Relaxed structures from a DFT study of a Ga dangling bond (backed by three N) near the interface of Si3N4 on GaN(1-100)

They can include metastable forms and reference structures, such as a clean host or a free molecule. Learned potentials proposed many of the starting structures, and made any amorphous part.

A reaction's end (Ga80H17N150Si50, net moment 1 μB), relaxed in HSE06:
297
Lattice="12.7344 0 0 0 10.3688 0 -0.7444 -0.0573 24.4299" pbc="T T T"
Ga 4.685 2.422 0.454
Ga 10.94 2.441 0.528
Ga 7.786 2.595 0.452
N 4.559 4.471 0.527
N 1.428 9.61 0.618
Ga 1.466 2.529 0.661
N 1.294 4.578 0.698
N 7.692 4.61 0.698
N 10.845 9.693 0.691
N 10.828 4.459 0.75
Ga 1.28 7.688 0.913
Ga 10.836 7.727 0.93
Ga 4.554 7.751 0.931
N 4.735 9.692 0.855
Ga 7.715 7.713 0.964
N 7.77 9.652 0.98
N 9.338 1.95 1.543
Ga 12.541 10.336 1.52
N 3.095 1.932 1.6
N 12.543 1.921 1.556
N 6.255 1.991 1.579
Ga 2.954 5.136 1.578
Ga 3.032 10.34 1.638
Ga 9.356 0.012 1.736
Ga 6.105 5.128 1.686
Ga 9.279 5.138 1.739
Ga 12.443 5.145 1.693
Ga 6.223 0.054 1.793
N 2.915 7.087 1.754
N 6.104 7.064 1.838
N 12.416 7.104 1.847
N 9.284 7.077 1.878
Ga 12.523 2.54 3.436
Ga 3.025 2.559 3.447
Ga 9.341 2.555 3.445
N 2.973 4.514 3.441
N 12.528 9.719 3.422
Ga 6.185 2.571 3.456
N 6.131 4.51 3.51
N 9.308 4.496 3.547
N 12.493 4.492 3.512
N 2.979 9.699 3.473
Ga 2.94 7.734 3.571
Ga 6.132 7.75 3.621
Ga 9.314 7.75 3.648
Ga 12.48 7.759 3.62
N 6.172 9.714 3.586
N 9.359 9.714 3.553
N 1.401 1.931 4.369
N 4.595 1.931 4.409
N 7.764 1.932 4.412
N 10.939 1.926 4.393
Ga 1.373 5.138 4.405
Ga 4.538 5.153 4.431
Ga 1.378 10.346 4.382
Ga 4.557 10.348 4.44
Ga 10.965 10.345 4.426
Ga 10.912 5.14 4.462
Ga 7.72 5.152 4.464
N 1.355 7.098 4.481
N 4.527 7.107 4.494
N 7.715 7.103 4.529
N 10.904 7.096 4.533
Ga 7.768 10.352 4.474
Ga 1.389 2.555 6.236
N 1.378 9.699 6.228
Ga 10.939 2.55 6.26
Ga 4.578 2.568 6.261
Ga 7.755 2.563 6.272
N 1.384 4.509 6.254
N 4.557 4.52 6.271
N 7.728 4.511 6.293
N 10.915 4.5 6.296
Ga 1.367 7.738 6.303
Ga 4.545 7.75 6.318
Ga 7.726 7.746 6.345
Ga 10.91 7.735 6.346
N 4.552 9.706 6.266
N 7.761 9.701 6.288
N 10.957 9.695 6.265
Ga 6.155 -0.018 7.165
N -0.193 1.913 7.188
N 2.979 1.931 7.182
N 6.161 1.938 7.208
N 9.351 1.919 7.198
Ga -0.211 5.129 7.197
Ga 9.317 5.136 7.229
Ga 2.969 5.15 7.203
Ga 6.142 5.156 7.224
N -0.221 7.086 7.219
N 2.954 7.104 7.219
N 6.13 7.111 7.245
N 9.311 7.091 7.249
Ga -0.191 10.327 7.193
Ga 2.957 10.344 7.171
Ga 9.363 10.332 7.182
Ga 2.987 2.578 9.031
N -0.207 4.478 9.033
N 2.989 4.526 9.049
Ga -0.239 7.716 9.044
Ga 2.957 7.751 9.042
N -0.177 9.673 9.031
N 2.972 9.707 8.999
N 6.162 9.72 8.975
N 9.36 9.675 8.996
Ga -0.186 2.526 9.052
Ga 9.354 2.543 9.055
Ga 6.169 2.587 9.066
N 6.15 4.531 9.062
N 9.299 4.493 9.068
Ga 9.291 7.719 9.082
Ga 6.136 7.764 9.077
Ga 4.575 0.027 9.865
N 10.896 7.04 9.943
N 1.357 7.081 9.938
Ga 7.765 10.344 9.875
Ga 10.951 10.278 9.937
N 1.426 1.902 9.989
N 7.767 1.94 9.997
N 10.956 1.864 9.976
N 4.559 1.987 10.006
Ga 1.382 5.122 9.961
Ga 7.714 5.148 10.046
Ga 10.916 5.084 9.955
Ga 4.58 5.171 10.014
N 4.536 7.123 9.982
N 7.697 7.1 10.04
Ga 1.41 10.316 9.985
N 7.767 9.678 11.641
N 4.632 9.774 11.636
Ga 1.302 7.728 11.738
N 10.963 9.571 11.735
Ga 10.986 2.437 11.835
Ga 1.466 2.511 11.836
N 10.904 4.383 11.757
N 1.412 4.457 11.784
Ga 10.837 7.63 11.768
Ga 4.486 7.82 11.782
N 1.474 9.68 11.829
Ga 7.802 2.59 11.859
Ga 4.571 2.669 11.871
N 7.661 4.542 11.91
N 4.612 4.617 11.882
Ga 7.654 7.756 11.896
Ga 6.234 0.042 12.541
N 6.178 1.963 12.645
N -0.293 6.936 12.621
Ga 9.362 10.137 12.632
Ga -0.23 4.941 12.709
N 2.85 7.098 12.708
Ga 3.152 10.335 12.745
N 9.382 1.728 12.79
N -0.083 1.835 12.76
Ga 9.337 4.945 12.792
Ga 2.945 5.164 12.762
N 9.271 6.93 12.768
Ga -0.175 10.191 12.832
N 6 7.369 12.934
N 3.042 1.927 12.979
Ga 6.121 5.299 13.043
H 6.169 2.139 13.65
N 3.837 9.171 14.129
Si 2.655 7.999 14.217
N 8.947 9.189 14.212
Si -0.308 7.424 14.275
Si 5.448 8.554 14.348
N 9.309 3.868 14.377
N -0.313 4.033 14.359
N 3.17 4.348 14.413
Si 9.27 7.535 14.44
N 6.363 9.971 14.37
Si 9.586 2.175 14.508
Si -0.096 2.37 14.46
Si 2.914 2.665 14.649
N 1.023 8.489 14.6
N 10.879 7.529 14.949
N 6.015 5.001 14.994
N 11.177 1.723 15.093
Si 7.866 10.037 15.189
N 1.406 2.151 15.4
N 0.284 6.301 15.406
Si 4.472 4.428 15.526
N 8.416 6.317 15.488
H 11.181 0.824 15.557
N 8.585 1.222 15.629
N 2.849 7.182 15.687
N 5.558 7.577 15.746
N 4.267 2.662 15.811
Si -0.364 4.835 15.846
Si 9.176 4.679 15.856
H 10.945 7.323 15.938
Si 6.751 6.313 16.031
Si 1.248 7.472 16.092
H 7.319 3.527 16.473
N 10.773 4.864 16.511
N 7.672 9.043 16.55
Si 4.176 7.128 16.684
H 6.696 8.805 16.687
N 2.213 0.116 16.908
N 8.25 3.557 16.884
N 4.248 5.386 16.981
Si 1.612 1.764 17.142
H 1.572 4.883 17.121
N 0.632 4.52 17.236
Si 8.645 1.881 17.294
Si 4.411 2.251 17.475
N 0.775 8.034 17.571
H 9.891 9.775 17.587
N 6.599 6.266 17.889
Si 1.024 9.732 17.869
N 12.03 9.958 17.948
N 4.768 0.612 18.034
Si 8.513 9.468 17.951
N 2.836 2.531 18.142
Si 10.857 5.348 18.123
N 3.831 8.108 18.075
Si 3.418 9.852 18.104
N 5.609 3.303 18.235
Si 5.359 5.103 18.245
N 7.726 0.671 18.301
N 0.229 2.008 18.269
N 10.092 2.117 18.278
N 10.895 7.042 18.311
Si 12.066 8.224 18.475
Si 11.492 1.058 18.712
Si 0.363 3.709 18.723
H 2.33 6.198 18.858
Si 6.197 0.284 19.026
N 9.328 5.136 18.972
N 8.446 8.077 18.963
N 11.566 4.224 19.237
N 2.08 9.853 19.245
Si 6.841 7.514 19.273
Si 9.954 3.523 19.408
Si 9.524 6.843 19.391
Si 3.414 7.009 19.408
N 6.027 9.014 19.401
N 4.762 5.867 19.705
Si 5.786 2.781 19.904
Si 2.748 2.898 19.862
N 1.559 4.181 19.916
H 7.502 4.357 19.891
N -0.155 8.377 20.08
H 5.339 8.943 20.145
N 11.044 0.468 20.365
N 6.008 1.186 20.508
N 4.305 3.282 20.499
Si 1.476 8.93 20.524
N 6.95 3.849 20.585
N 2.812 7.835 20.811
N 9.442 2.835 20.93
N 2.105 1.824 21.003
H 12.063 3.358 20.954
N 9.962 6.89 21.01
N 6.871 7.236 21.002
Si 4.775 4.811 21.109
H 10.67 6.183 21.22
Si 11.866 9.515 21.169
H 6.971 6.276 21.292
H 2.761 1.155 21.378
Si 1.744 4.986 21.467
Si 10.612 1.715 21.558
N -0.646 2.543 21.556
N 0.687 9.78 21.813
Si 8.016 3.239 21.876
N 3.346 5.229 21.876
Si 0.947 2.326 22.152
Si 5.881 1.017 22.298
N 1.157 6.391 22.363
Si 9.771 7.83 22.388
Si 6.931 8.272 22.443
H 11.563 3.913 22.473
Si 2.619 7.447 22.5
N 10.966 9.062 22.527
N 8.507 9.036 22.649
N 1.209 3.923 22.662
N 5.575 4.856 22.682
N 5.738 9.595 22.67
N 7.111 2.111 22.906
N 8.443 4.606 22.857
N 11.449 4.854 22.865
N 2.685 9.183 23.105
N 10.129 1.324 23.195
N 4.426 1.258 23.305
Si 0.326 5.2 23.431
Si 4.07 5.297 23.432
Si 9.827 10.023 23.386
Si 1.214 10.081 23.386
Si 6.99 5.336 23.522
Si 4.181 9.924 23.532
N 1.017 1.39 23.562
Si 9.947 5.16 23.581
N 6.889 7.033 23.646
N 9.883 6.823 23.733
N 3.741 6.928 23.682
H 0.005 6.814 24.087
H 6.968 9.85 24.425
